Relaxed structures from a DFT study of F on O's site at the inversion domain boundary of the type IDB* on (10-10) in ZnO (P63mc)

They can include metastable forms and reference structures, such as a clean host or a free molecule. Learned potentials proposed many of the starting structures, and made any amorphous part.

A guest at one site (FO143Zn144, charge +1), relaxed in r2SCAN:
288
Lattice="9.7068 0 0 0 10.4233 0 0 0 33.7427" pbc="T T T"
O -0.001 3.223 0.874
O 3.236 3.223 0.874
O 6.471 3.224 0.875
Zn 3.237 5.2 0.858
Zn 6.471 5.202 0.858
Zn 9.705 5.2 0.858
O 3.237 8.434 0.876
O 6.471 8.435 0.878
O 9.705 8.434 0.876
Zn 3.236 10.411 0.854
Zn 6.471 10.412 0.854
Zn 9.706 10.411 0.854
O 1.618 0.614 1.804
O 4.853 0.616 1.806
O 8.089 0.616 1.806
Zn 1.618 2.592 1.784
Zn 4.853 2.595 1.788
Zn 8.089 2.595 1.788
O 1.618 5.824 1.807
O 4.854 5.825 1.81
O 8.088 5.825 1.81
Zn 1.618 7.799 1.783
Zn 4.854 7.802 1.791
Zn 8.088 7.802 1.791
Zn 1.618 10.394 3.644
Zn 4.864 10.407 3.649
Zn 8.078 10.407 3.649
O 1.618 3.21 3.674
O 4.852 3.209 3.679
O 8.09 3.209 3.679
Zn 1.618 5.187 3.656
Zn 4.861 5.188 3.66
Zn 8.081 5.188 3.66
O 1.618 8.421 3.675
O 4.851 8.431 3.681
O 8.091 8.431 3.681
O 0.009 0.607 4.608
O 3.226 0.607 4.608
O 6.471 0.601 4.622
Zn 0.003 2.588 4.585
Zn 3.233 2.588 4.585
Zn 6.471 2.579 4.59
O -0.001 5.808 4.605
O 3.236 5.808 4.605
O 6.471 5.818 4.613
Zn 0 7.776 4.573
Zn 3.235 7.776 4.573
Zn 6.471 7.792 4.59
Zn 3.374 10.343 6.396
Zn 9.569 10.343 6.396
O 0 3.203 6.477
O 3.236 3.203 6.477
O 6.471 3.21 6.471
Zn 3.26 5.21 6.468
Zn 6.471 5.193 6.48
Zn 9.682 5.21 6.468
O 0.009 8.41 6.474
O 3.227 8.41 6.474
O 6.471 8.435 6.472
Zn 6.471 10.413 6.493
F 1.618 0.525 7.405
O 4.846 0.594 7.414
O 8.096 0.594 7.414
Zn 4.862 2.632 7.396
Zn 8.08 2.632 7.396
Zn 1.618 2.891 7.445
O 1.618 5.736 7.411
O 4.858 5.792 7.406
O 8.084 5.792 7.406
Zn 1.618 7.78 7.382
Zn 4.865 7.814 7.389
Zn 8.078 7.814 7.389
O 1.618 2.652 9.342
O 1.618 7.874 9.339
O 4.854 7.873 9.349
O 8.089 7.873 9.349
Zn 4.864 0.638 9.391
Zn 8.078 0.638 9.391
O 4.852 2.66 9.355
O 8.09 2.66 9.355
Zn 4.857 5.846 9.382
Zn 8.085 5.846 9.382
Zn 1.618 5.855 9.393
Zn 1.618 0.705 9.548
O 3.243 0.028 10.281
O 6.471 0.027 10.288
O 9.7 0.028 10.281
Zn 3.259 3.279 10.296
Zn 6.471 3.265 10.283
Zn 9.683 3.279 10.296
O 0.001 5.244 10.283
O 3.235 5.244 10.283
O 6.471 5.241 10.284
Zn 3.237 8.462 10.272
Zn 6.471 8.467 10.278
Zn 9.705 8.462 10.272
O 0.004 2.63 12.14
O 3.232 2.63 12.14
O 6.471 2.636 12.143
O 6.471 7.846 12.141
O 0.001 7.853 12.138
O 3.235 7.853 12.138
Zn 3.248 0.656 12.19
Zn 6.471 0.662 12.174
Zn 9.695 0.656 12.19
Zn -0.001 5.879 12.174
Zn 3.236 5.879 12.174
Zn 6.471 5.872 12.17
O 1.618 0.027 13.074
O 4.859 0.022 13.085
O 8.084 0.022 13.085
Zn 1.618 3.263 13.095
Zn 4.854 3.26 13.092
Zn 8.088 3.26 13.092
O 1.618 5.239 13.077
O 4.852 5.236 13.078
O 8.091 5.236 13.078
Zn 1.618 8.47 13.09
Zn 4.856 8.466 13.09
Zn 8.087 8.466 13.09
O 1.618 2.627 14.944
O 4.853 2.627 14.944
O 8.09 2.627 14.944
O 1.618 7.84 14.943
O 4.853 7.838 14.945
O 8.089 7.838 14.945
Zn 1.618 0.65 14.965
Zn 4.855 0.65 14.97
Zn 8.087 0.65 14.97
Zn 1.618 5.863 14.963
Zn 4.853 5.861 14.963
Zn 8.089 5.861 14.963
O 0.001 0.019 15.879
O 3.235 0.019 15.879
O 6.471 0.018 15.883
Zn 0 3.254 15.892
Zn 3.236 3.254 15.892
Zn 6.471 3.253 15.891
O 0.001 5.231 15.879
O 3.235 5.231 15.879
O 6.471 5.231 15.878
Zn 0 8.464 15.891
Zn 3.236 8.464 15.891
Zn 6.471 8.463 15.892
O 0 2.624 17.747
O 3.236 2.624 17.747
O 6.471 2.624 17.747
O 0 7.836 17.747
O 3.236 7.836 17.747
O 6.471 7.836 17.748
Zn 0 0.646 17.76
Zn 3.235 0.646 17.76
Zn 6.471 0.647 17.763
Zn 0 5.858 17.759
Zn 3.236 5.858 17.759
Zn 6.471 5.858 17.759
O 1.618 0.019 18.681
O 4.853 0.019 18.681
O 8.09 0.019 18.681
Zn 1.618 3.253 18.689
Zn 4.853 3.253 18.688
Zn 8.089 3.253 18.688
O 1.618 5.231 18.68
O 4.853 5.23 18.68
O 8.089 5.23 18.68
Zn 1.618 8.465 18.689
Zn 4.853 8.464 18.689
Zn 8.089 8.464 18.689
O 1.618 2.627 20.55
O 4.853 2.627 20.55
O 8.089 2.627 20.55
O 1.618 7.839 20.55
O 4.853 7.839 20.55
O 8.089 7.839 20.55
Zn 1.618 0.649 20.557
Zn 4.853 0.649 20.557
Zn 8.089 0.649 20.557
Zn 1.618 5.86 20.556
Zn 4.853 5.86 20.556
Zn 8.089 5.86 20.556
O 0 0.024 21.481
O 3.235 0.024 21.481
O 6.471 0.024 21.48
Zn 0 3.261 21.479
Zn 3.236 3.261 21.479
Zn 6.471 3.261 21.479
O 0 5.236 21.48
O 3.236 5.236 21.48
O 6.471 5.236 21.48
Zn 0 8.473 21.48
Zn 3.236 8.473 21.48
Zn 6.471 8.473 21.48
O 0 2.63 23.348
O 3.236 2.63 23.348
O 6.471 2.63 23.348
O 0 7.842 23.348
O 3.235 7.842 23.348
O 6.471 7.842 23.348
Zn 0 0.65 23.359
Zn 3.235 0.65 23.359
Zn 6.471 0.65 23.359
Zn 0 5.862 23.359
Zn 3.236 5.862 23.359
Zn 6.471 5.862 23.359
O 1.618 0.049 24.268
O 4.853 0.049 24.268
O 8.089 0.049 24.268
Zn 1.618 3.233 24.258
Zn 4.853 3.233 24.258
Zn 8.089 3.233 24.258
O 1.618 5.261 24.268
O 4.853 5.261 24.268
O 8.089 5.261 24.268
Zn 1.618 8.444 24.259
Zn 4.853 8.444 24.259
Zn 8.089 8.444 24.259
Zn 1.618 0.021 26.234
Zn 4.853 0.021 26.234
Zn 8.089 0.021 26.234
O 1.618 3.204 26.228
O 4.853 3.204 26.228
O 8.089 3.204 26.228
Zn 1.618 5.233 26.234
Zn 4.853 5.233 26.234
Zn 8.089 5.233 26.234
O 1.618 8.416 26.228
O 4.853 8.416 26.228
O 8.089 8.416 26.228
O 0 0.622 27.148
O 3.235 0.622 27.148
O 6.471 0.623 27.148
Zn 0 2.603 27.133
Zn 3.235 2.603 27.133
Zn 6.471 2.603 27.133
O 0 5.834 27.149
O 3.235 5.834 27.149
O 6.471 5.834 27.148
Zn 0 7.814 27.134
Zn 3.235 7.814 27.134
Zn 6.471 7.814 27.134
O 0 3.226 29.016
O 3.235 3.226 29.016
O 6.471 3.226 29.016
Zn 0 5.2 29.013
Zn 3.235 5.2 29.013
Zn 6.471 5.2 29.013
O 0 8.437 29.017
O 3.235 8.437 29.017
O 6.471 8.438 29.016
Zn 0 10.412 29.013
Zn 3.235 10.412 29.013
Zn 6.471 10.412 29.012
O 1.618 0.622 29.946
O 4.853 0.622 29.945
O 8.089 0.622 29.945
Zn 1.618 2.6 29.936
Zn 4.853 2.6 29.936
Zn 8.089 2.6 29.936
O 1.618 5.833 29.947
O 4.853 5.833 29.946
O 8.089 5.833 29.946
Zn 1.618 7.811 29.937
Zn 4.853 7.812 29.937
Zn 8.089 7.812 29.937
O 1.618 3.227 31.816
O 4.853 3.227 31.816
O 8.088 3.227 31.816
Zn 1.618 5.205 31.805
Zn 4.853 5.205 31.804
Zn 8.089 5.205 31.804
O 1.618 8.439 31.818
O 4.854 8.439 31.817
O 8.088 8.439 31.817
Zn 1.618 10.416 31.803
Zn 4.853 10.416 31.802
Zn 8.089 10.416 31.802
O 0 0.621 32.747
O 3.236 0.621 32.747
O 6.471 0.621 32.747
Zn -0.001 2.599 32.733
Zn 3.236 2.599 32.733
Zn 6.471 2.599 32.734
O -0.001 5.832 32.749
O 3.236 5.832 32.749
O 6.471 5.833 32.749
Zn -0.001 7.809 32.734
Zn 3.236 7.809 32.734
Zn 6.471 7.81 32.736

A guest at one site (FO143Zn144, charge +1), relaxed in r2SCAN:
288
Lattice="9.7068 0 0 0 10.4233 0 0 0 33.7427" pbc="T T T"
O 0 3.213 0.878
O 3.24 3.221 0.865
O 6.466 3.221 0.865
Zn 0 5.193 0.853
Zn 3.239 5.2 0.852
Zn 6.467 5.2 0.852
O 0 8.428 0.875
O 3.235 8.429 0.874
O 6.472 8.429 0.874
Zn 0 10.404 0.861
Zn 3.235 10.405 0.86
Zn 6.471 10.405 0.86
O 1.616 0.609 1.818
O 4.853 0.607 1.811
O 8.09 0.609 1.818
Zn 1.631 2.584 1.763
Zn 4.853 2.582 1.778
Zn 8.075 2.584 1.763
O 1.617 5.814 1.805
O 4.853 5.821 1.806
O 8.089 5.814 1.805
Zn 1.618 7.792 1.782
Zn 4.853 7.799 1.789
Zn 8.088 7.792 1.782
O 1.624 3.212 3.671
O 4.853 3.211 3.662
O 8.082 3.212 3.671
Zn 1.63 5.196 3.656
Zn 4.853 5.191 3.658
Zn 8.076 5.196 3.656
O 1.618 8.406 3.673
O 4.853 8.42 3.674
O 8.089 8.406 3.673
Zn 1.631 10.375 3.663
Zn 4.853 10.395 3.665
Zn 8.075 10.375 3.663
Zn 0 2.495 4.389
O 0 0.582 4.622
O 3.233 0.594 4.614
O 6.473 0.594 4.614
Zn 3.248 2.561 4.568
Zn 6.459 2.561 4.568
O 0 5.793 4.608
O 3.236 5.813 4.607
O 6.47 5.813 4.607
Zn 0 7.792 4.581
Zn 3.241 7.788 4.591
Zn 6.466 7.788 4.591
O 3.237 3.23 6.438
O 6.469 3.23 6.438
F 0 3.194 6.478
Zn 3.248 5.218 6.478
Zn 6.458 5.218 6.478
Zn 0 5.391 6.49
O 0 8.397 6.477
O 3.234 8.419 6.472
O 6.473 8.419 6.472
Zn 0 10.384 6.498
Zn 3.241 10.395 6.485
Zn 6.465 10.395 6.485
O 1.613 0.598 7.402
O 4.853 0.602 7.392
O 8.094 0.598 7.402
Zn 4.853 2.626 7.375
O 1.624 5.767 7.418
O 4.853 5.797 7.408
O 8.083 5.767 7.418
Zn 1.632 7.834 7.407
Zn 4.853 7.83 7.396
Zn 8.074 7.834 7.407
Zn 1.773 2.578 7.459
Zn 7.933 2.578 7.459
O 4.853 2.671 9.334
Zn 1.612 0.613 9.398
Zn 4.853 0.637 9.374
Zn 8.094 0.613 9.398
O 1.613 2.659 9.367
O 8.094 2.659 9.367
Zn 1.622 5.848 9.404
Zn 4.853 5.848 9.386
Zn 8.085 5.848 9.404
O 1.62 7.872 9.356
O 4.853 7.875 9.353
O 8.087 7.872 9.356
O 0 0.02 10.29
O 3.239 0.034 10.278
O 6.467 0.034 10.278
Zn 0 3.272 10.299
Zn 3.247 3.265 10.294
Zn 6.459 3.265 10.294
O 0 5.246 10.29
O 3.239 5.241 10.288
O 6.468 5.241 10.288
Zn 0 8.461 10.289
Zn 3.241 8.475 10.285
Zn 6.465 8.475 10.285
O 0 2.636 12.149
O 3.237 2.635 12.146
O 6.469 2.635 12.146
O 0 7.848 12.15
O 3.235 7.851 12.145
O 6.471 7.851 12.145
Zn 0 0.661 12.179
Zn 3.237 0.66 12.17
Zn 6.469 0.66 12.171
Zn 0 5.875 12.182
Zn 3.237 5.877 12.176
Zn 6.469 5.877 12.176
O 1.62 0.028 13.08
O 4.853 0.027 13.08
O 8.087 0.028 13.08
Zn 1.62 3.261 13.096
Zn 4.853 3.262 13.098
Zn 8.087 3.261 13.096
O 1.619 5.238 13.082
O 4.853 5.239 13.083
O 8.087 5.238 13.082
Zn 1.619 8.473 13.095
Zn 4.853 8.473 13.094
Zn 8.088 8.473 13.095
O 1.618 2.63 14.949
O 4.853 2.63 14.95
O 8.088 2.63 14.949
O 1.618 7.842 14.948
O 4.853 7.842 14.948
O 8.088 7.842 14.948
Zn 1.619 0.652 14.964
Zn 4.853 0.652 14.964
Zn 8.088 0.652 14.964
Zn 1.618 5.865 14.965
Zn 4.853 5.865 14.966
Zn 8.088 5.865 14.965
O 0 0.023 15.88
O 3.236 0.023 15.882
O 6.471 0.023 15.882
Zn 0 3.257 15.893
Zn 3.235 3.257 15.894
Zn 6.471 3.257 15.894
O 0 5.234 15.881
O 3.236 5.234 15.883
O 6.471 5.234 15.883
Zn 0 8.468 15.893
Zn 3.236 8.468 15.894
Zn 6.471 8.468 15.894
Zn 0 0.651 17.758
Zn 3.236 0.651 17.759
Zn 6.471 0.651 17.759
O 0 2.628 17.75
O 3.235 2.628 17.751
O 6.471 2.628 17.751
Zn 0 5.863 17.759
Zn 3.235 5.863 17.76
Zn 6.471 5.863 17.76
O 0 7.84 17.75
O 3.235 7.84 17.751
O 6.471 7.84 17.751
O 1.617 0.024 18.682
O 4.853 0.024 18.683
O 8.089 0.024 18.682
Zn 1.617 3.258 18.689
Zn 4.853 3.258 18.689
Zn 8.089 3.258 18.689
O 1.617 5.235 18.682
O 4.853 5.235 18.683
O 8.089 5.235 18.682
Zn 1.617 8.47 18.689
Zn 4.853 8.47 18.689
Zn 8.089 8.47 18.689
Zn 1.618 0.654 20.556
Zn 4.853 0.654 20.556
Zn 8.089 0.654 20.556
O 1.618 2.633 20.552
O 4.853 2.633 20.552
O 8.089 2.633 20.552
Zn 1.618 5.866 20.556
Zn 4.853 5.866 20.556
Zn 8.089 5.866 20.556
O 1.618 7.844 20.552
O 4.853 7.844 20.552
O 8.089 7.844 20.552
O 0 0.03 21.482
O 3.235 0.03 21.482
O 6.471 0.03 21.482
Zn 0 3.267 21.479
Zn 3.235 3.267 21.479
Zn 6.471 3.267 21.479
O 0 5.242 21.482
O 3.235 5.242 21.482
O 6.471 5.242 21.482
Zn 0 8.479 21.479
Zn 3.235 8.479 21.479
Zn 6.471 8.479 21.479
O 0 2.636 23.349
O 3.235 2.636 23.349
O 6.471 2.636 23.349
O 0 7.848 23.349
O 3.235 7.848 23.349
O 6.471 7.848 23.349
Zn 0 0.656 23.358
Zn 3.235 0.657 23.358
Zn 6.471 0.657 23.358
Zn 0 5.869 23.358
Zn 3.235 5.868 23.358
Zn 6.471 5.868 23.358
O 1.618 0.056 24.27
O 4.853 0.056 24.27
O 8.089 0.056 24.27
Zn 1.617 3.239 24.256
Zn 4.853 3.239 24.257
Zn 8.089 3.239 24.256
O 1.618 5.267 24.268
O 4.853 5.267 24.268
O 8.089 5.267 24.268
Zn 1.618 8.451 24.257
Zn 4.853 8.451 24.257
Zn 8.089 8.451 24.257
Zn 1.618 0.026 26.234
Zn 4.853 0.026 26.234
Zn 8.089 0.026 26.234
O 1.617 3.209 26.227
O 4.853 3.209 26.228
O 8.089 3.209 26.227
Zn 1.617 5.238 26.232
Zn 4.853 5.238 26.232
Zn 8.089 5.238 26.232
O 1.618 8.42 26.228
O 4.853 8.42 26.228
O 8.089 8.42 26.228
Zn 0 2.606 27.13
Zn 3.235 2.606 27.13
Zn 6.471 2.606 27.13
O 0 5.838 27.148
O 3.235 5.838 27.148
O 6.471 5.838 27.148
Zn 0 7.818 27.131
Zn 3.235 7.818 27.131
Zn 6.471 7.818 27.131
O 0 0.626 27.15
O 3.235 0.626 27.15
O 6.471 0.626 27.15
O 0 3.227 29.015
O 3.234 3.227 29.015
O 6.472 3.227 29.015
Zn 0 5.201 29.01
Zn 3.235 5.201 29.01
Zn 6.471 5.201 29.01
O 0 8.439 29.016
O 3.235 8.439 29.016
O 6.471 8.439 29.016
Zn 0 10.413 29.012
Zn 3.235 10.413 29.012
Zn 6.471 10.413 29.012
O 1.617 0.621 29.949
O 4.853 0.621 29.948
O 8.089 0.621 29.949
Zn 1.617 2.599 29.933
Zn 4.853 2.599 29.929
Zn 8.089 2.599 29.932
O 1.617 5.833 29.945
O 4.853 5.834 29.944
O 8.089 5.833 29.945
Zn 1.617 7.811 29.934
Zn 4.853 7.812 29.933
Zn 8.089 7.811 29.934
O 1.616 3.224 31.815
O 4.853 3.226 31.811
O 8.09 3.224 31.815
Zn 1.618 5.202 31.8
Zn 4.853 5.203 31.798
Zn 8.089 5.202 31.8
O 1.617 8.436 31.816
O 4.853 8.437 31.815
O 8.089 8.436 31.816
Zn 1.617 10.413 31.804
Zn 4.853 10.414 31.804
Zn 8.089 10.413 31.804
Zn 0 2.593 32.729
Zn 3.237 2.593 32.723
Zn 6.469 2.593 32.723
O 0 5.827 32.747
O 3.235 5.83 32.745
O 6.471 5.83 32.745
Zn 0 7.805 32.731
Zn 3.236 7.807 32.731
Zn 6.471 7.807 32.731
O 0 0.616 32.754
O 3.235 0.616 32.752
O 6.472 0.616 32.752

A guest at one site (FO143Zn144, charge +1), relaxed in r2SCAN:
288
Lattice="9.7068 0 0 0 10.4233 0 0 0 33.7427" pbc="T T T"
Zn -0.001 10.379 0.842
Zn 3.246 10.393 0.842
Zn 6.459 10.393 0.842
O -0.001 3.197 0.869
O 3.238 3.199 0.87
O 6.468 3.199 0.87
Zn -0.001 5.175 0.853
Zn 3.242 5.178 0.856
Zn 6.464 5.178 0.856
O -0.001 8.407 0.876
O 3.232 8.418 0.881
O 6.473 8.418 0.881
O 1.61 0.594 1.805
O 4.853 0.588 1.819
O 8.096 0.594 1.805
Zn 1.619 2.577 1.775
Zn 4.853 2.57 1.79
Zn 8.086 2.577 1.775
O 1.618 5.792 1.807
O 4.853 5.806 1.811
O 8.088 5.792 1.807
Zn 1.616 7.763 1.78
Zn 4.853 7.782 1.795
Zn 8.089 7.763 1.78
Zn 1.768 10.321 3.586
Zn 7.938 10.321 3.586
O 1.623 3.177 3.667
O 4.853 3.19 3.67
O 8.082 3.177 3.667
Zn 1.633 5.18 3.665
Zn 4.853 5.17 3.668
Zn 8.073 5.18 3.665
O 1.611 8.396 3.677
O 4.853 8.414 3.676
O 8.095 8.396 3.677
Zn 4.853 10.39 3.681
F -0.001 0.582 4.608
O 3.23 0.595 4.626
O 6.476 0.595 4.626
Zn 3.246 2.576 4.61
Zn 6.459 2.576 4.61
Zn -0.001 2.761 4.604
O -0.001 5.77 4.613
O 3.237 5.792 4.612
O 6.469 5.792 4.612
Zn -0.001 7.747 4.602
Zn 3.247 7.759 4.606
Zn 6.459 7.759 4.606
O 0 3.193 6.479
O 3.238 3.21 6.47
O 6.469 3.21 6.469
Zn 0 5.196 6.517
Zn 3.243 5.191 6.501
Zn 6.463 5.191 6.501
O 0 8.411 6.463
O 3.234 8.418 6.463
O 6.472 8.418 6.463
Zn 3.246 10.393 6.513
Zn 6.46 10.393 6.513
Zn 0 10.33 6.715
O 1.629 0.6 7.404
O 4.853 0.59 7.407
O 8.077 0.6 7.404
Zn 1.632 2.636 7.409
Zn 4.853 2.622 7.402
Zn 8.074 2.636 7.409
O 1.62 5.784 7.407
O 4.853 5.801 7.404
O 8.086 5.784 7.407
Zn 1.633 7.802 7.392
Zn 4.853 7.828 7.396
Zn 8.074 7.802 7.392
O 1.617 7.879 9.345
O 4.854 7.882 9.35
O 8.09 7.879 9.345
Zn 4.854 0.64 9.391
Zn 1.63 0.657 9.409
Zn 8.078 0.657 9.409
O 1.619 2.673 9.358
O 4.854 2.666 9.356
O 8.088 2.673 9.358
Zn 1.619 5.85 9.394
Zn 4.853 5.854 9.387
Zn 8.087 5.85 9.394
O 0 0.038 10.27
O 3.239 0.034 10.286
O 6.468 0.034 10.286
Zn 0 3.274 10.287
Zn 3.241 3.274 10.287
Zn 6.466 3.274 10.287
O 0 5.25 10.284
O 3.238 5.251 10.285
O 6.469 5.251 10.285
Zn 0 8.478 10.276
Zn 3.235 8.477 10.278
Zn 6.472 8.477 10.278
O 0 2.641 12.143
O 3.236 2.643 12.145
O 6.471 2.643 12.145
O 0 7.858 12.138
O 3.236 7.856 12.141
O 6.472 7.856 12.141
Zn 0 0.666 12.166
Zn 3.238 0.669 12.174
Zn 6.469 0.669 12.174
Zn 0 5.884 12.171
Zn 3.237 5.882 12.171
Zn 6.471 5.882 12.171
O 1.617 0.034 13.076
O 4.854 0.032 13.082
O 8.091 0.034 13.076
Zn 1.618 3.267 13.089
Zn 4.854 3.268 13.091
Zn 8.09 3.267 13.089
O 1.618 5.246 13.078
O 4.854 5.245 13.08
O 8.09 5.246 13.078
Zn 1.618 8.479 13.087
Zn 4.854 8.478 13.087
Zn 8.089 8.479 13.087
O 1.618 2.636 14.945
O 4.854 2.636 14.947
O 8.09 2.636 14.945
O 1.618 7.848 14.943
O 4.854 7.848 14.944
O 8.09 7.848 14.943
Zn 1.618 0.659 14.958
Zn 4.854 0.659 14.962
Zn 8.09 0.659 14.958
Zn 1.618 5.871 14.959
Zn 4.854 5.871 14.96
Zn 8.09 5.871 14.959
O 0 0.029 15.878
O 3.235 0.029 15.879
O 6.473 0.029 15.879
Zn 0 3.263 15.887
Zn 3.236 3.263 15.888
Zn 6.472 3.263 15.888
O 0 5.241 15.879
O 3.236 5.241 15.879
O 6.472 5.241 15.879
Zn 0 8.474 15.886
Zn 3.236 8.474 15.886
Zn 6.472 8.474 15.886
O 0.001 2.635 17.747
O 3.236 2.635 17.748
O 6.472 2.635 17.748
O 0.001 7.846 17.747
O 3.236 7.847 17.747
O 6.472 7.847 17.747
Zn 0.001 0.657 17.753
Zn 3.236 0.657 17.754
Zn 6.472 0.657 17.754
Zn 0.001 5.869 17.754
Zn 3.236 5.869 17.754
Zn 6.472 5.869 17.754
O 1.618 0.03 18.68
O 4.854 0.03 18.679
O 8.09 0.03 18.68
Zn 1.618 3.264 18.683
Zn 4.854 3.264 18.683
Zn 8.09 3.264 18.683
O 1.618 5.241 18.68
O 4.854 5.241 18.68
O 8.09 5.241 18.68
Zn 1.618 8.476 18.683
Zn 4.854 8.476 18.683
Zn 8.09 8.476 18.683
O 1.618 2.639 20.549
O 4.854 2.639 20.549
O 8.089 2.639 20.549
O 1.618 7.851 20.549
O 4.854 7.851 20.549
O 8.089 7.851 20.549
Zn 1.618 0.661 20.55
Zn 4.854 0.66 20.55
Zn 8.089 0.661 20.55
Zn 1.618 5.872 20.551
Zn 4.854 5.872 20.551
Zn 8.089 5.872 20.551
O 0 0.036 21.48
O 3.236 0.036 21.48
O 6.472 0.036 21.48
Zn 0 3.274 21.473
Zn 3.236 3.274 21.473
Zn 6.472 3.274 21.473
O 0 5.248 21.48
O 3.236 5.248 21.48
O 6.472 5.248 21.48
Zn 0 8.485 21.473
Zn 3.236 8.485 21.473
Zn 6.472 8.485 21.473
O 0 2.643 23.346
O 3.236 2.643 23.346
O 6.471 2.643 23.346
O 0 7.855 23.347
O 3.236 7.855 23.346
O 6.471 7.855 23.346
Zn 0 0.663 23.353
Zn 3.236 0.663 23.353
Zn 6.472 0.663 23.353
Zn 0 5.875 23.353
Zn 3.236 5.875 23.353
Zn 6.471 5.875 23.353
O 1.618 0.062 24.267
O 4.854 0.062 24.267
O 8.089 0.062 24.267
Zn 1.618 3.247 24.251
Zn 4.854 3.247 24.251
Zn 8.089 3.247 24.251
O 1.618 5.274 24.267
O 4.854 5.274 24.267
O 8.089 5.274 24.267
Zn 1.618 8.458 24.252
Zn 4.854 8.458 24.252
Zn 8.089 8.458 24.252
Zn 1.617 0.031 26.228
Zn 4.853 0.031 26.228
Zn 8.089 0.031 26.228
O 1.617 3.213 26.225
O 4.853 3.213 26.225
O 8.089 3.213 26.225
Zn 1.617 5.242 26.229
Zn 4.853 5.242 26.229
Zn 8.089 5.242 26.229
O 1.617 8.425 26.227
O 4.853 8.425 26.226
O 8.089 8.425 26.227
O 0 0.629 27.148
O 3.235 0.629 27.148
O 6.471 0.629 27.148
Zn 0 2.609 27.125
Zn 3.235 2.609 27.124
Zn 6.471 2.609 27.124
O 0 5.84 27.149
O 3.235 5.841 27.149
O 6.471 5.841 27.149
Zn 0 7.82 27.127
Zn 3.235 7.821 27.127
Zn 6.471 7.821 27.127
O -0.001 3.225 29.014
O 3.235 3.226 29.013
O 6.471 3.226 29.013
Zn -0.001 5.2 29.008
Zn 3.235 5.2 29.007
Zn 6.471 5.2 29.007
O -0.001 8.436 29.017
O 3.235 8.437 29.017
O 6.47 8.437 29.017
Zn -0.001 10.41 29.006
Zn 3.235 10.411 29.005
Zn 6.471 10.411 29.005
O 1.617 0.617 29.945
O 4.853 0.618 29.944
O 8.088 0.617 29.945
Zn 1.617 2.596 29.927
Zn 4.853 2.596 29.926
Zn 8.088 2.596 29.927
O 1.617 5.829 29.947
O 4.853 5.83 29.947
O 8.088 5.829 29.947
Zn 1.618 7.807 29.931
Zn 4.853 7.807 29.932
Zn 8.088 7.807 29.931
O 1.617 3.215 31.813
O 4.853 3.218 31.811
O 8.088 3.215 31.813
Zn 1.618 5.193 31.799
Zn 4.853 5.195 31.799
Zn 8.087 5.193 31.799
O 1.618 8.427 31.818
O 4.853 8.428 31.82
O 8.087 8.427 31.818
Zn 1.617 10.403 31.795
Zn 4.853 10.404 31.793
Zn 8.088 10.403 31.795
O -0.001 0.604 32.747
O 3.235 0.607 32.745
O 6.47 0.607 32.745
Zn -0.001 2.583 32.722
Zn 3.236 2.587 32.724
Zn 6.469 2.587 32.724
O -0.001 5.815 32.749
Zn -0.001 7.791 32.726
Zn 3.235 7.794 32.733
Zn 6.47 7.794 32.733
O 3.235 5.817 32.75
O 6.47 5.817 32.75
